Relaxed structures from a DFT study of the gas-phase silylation Pt(CH3)2(CO)2 + SiH4 → Pt(SiH3)(CH3)(CO)2 + CH4

They can include metastable forms and fragments. Learned potentials proposed many of the starting structures.

A free molecule (3 C, 6 H, 2 O, 1 Pt and 1 Si atoms, singlet), relaxed in ωB97X-D3(BJ):
13
pbc="F F F"
Pt -0.69 -0.089 0.236
C 0.925 -1.362 -0.194
H 1.849 -0.878 -0.54
H 0.622 -2.08 -0.976
H 1.18 -1.941 0.71
C -1.756 -1.72 0.723
O -2.306 -2.673 0.984
C -1.951 1.336 0.536
O -2.653 2.214 0.696
Si 0.907 1.523 -0.426
H 1.351 1.274 -1.825
H 0.416 2.933 -0.38
H 2.106 1.463 0.456

An intermediate (4 C, 10 H, 2 O, 1 Pt and 1 Si atoms, singlet), relaxed in ωB97X-D3(BJ):
18
pbc="F F F"
Pt -0.208 0.269 0.202
C 1.169 -1.213 -0.377
H 1.104 -1.45 -1.45
H 0.983 -2.129 0.199
H 2.19 -0.872 -0.167
C -0.098 -0.607 2.186
H -0.577 0.01 2.96
H 0.96 -0.733 2.452
H -0.575 -1.598 2.198
C -1.268 1.816 0.802
O -1.816 2.737 1.165
C -1.665 -0.942 -0.428
O -2.428 -1.683 -0.814
Si 0.207 1.182 -1.99
H 1.669 1.26 -2.257
H -0.374 0.319 -3.061
H -0.349 2.55 -2.211
H 1.075 1.085 0.591
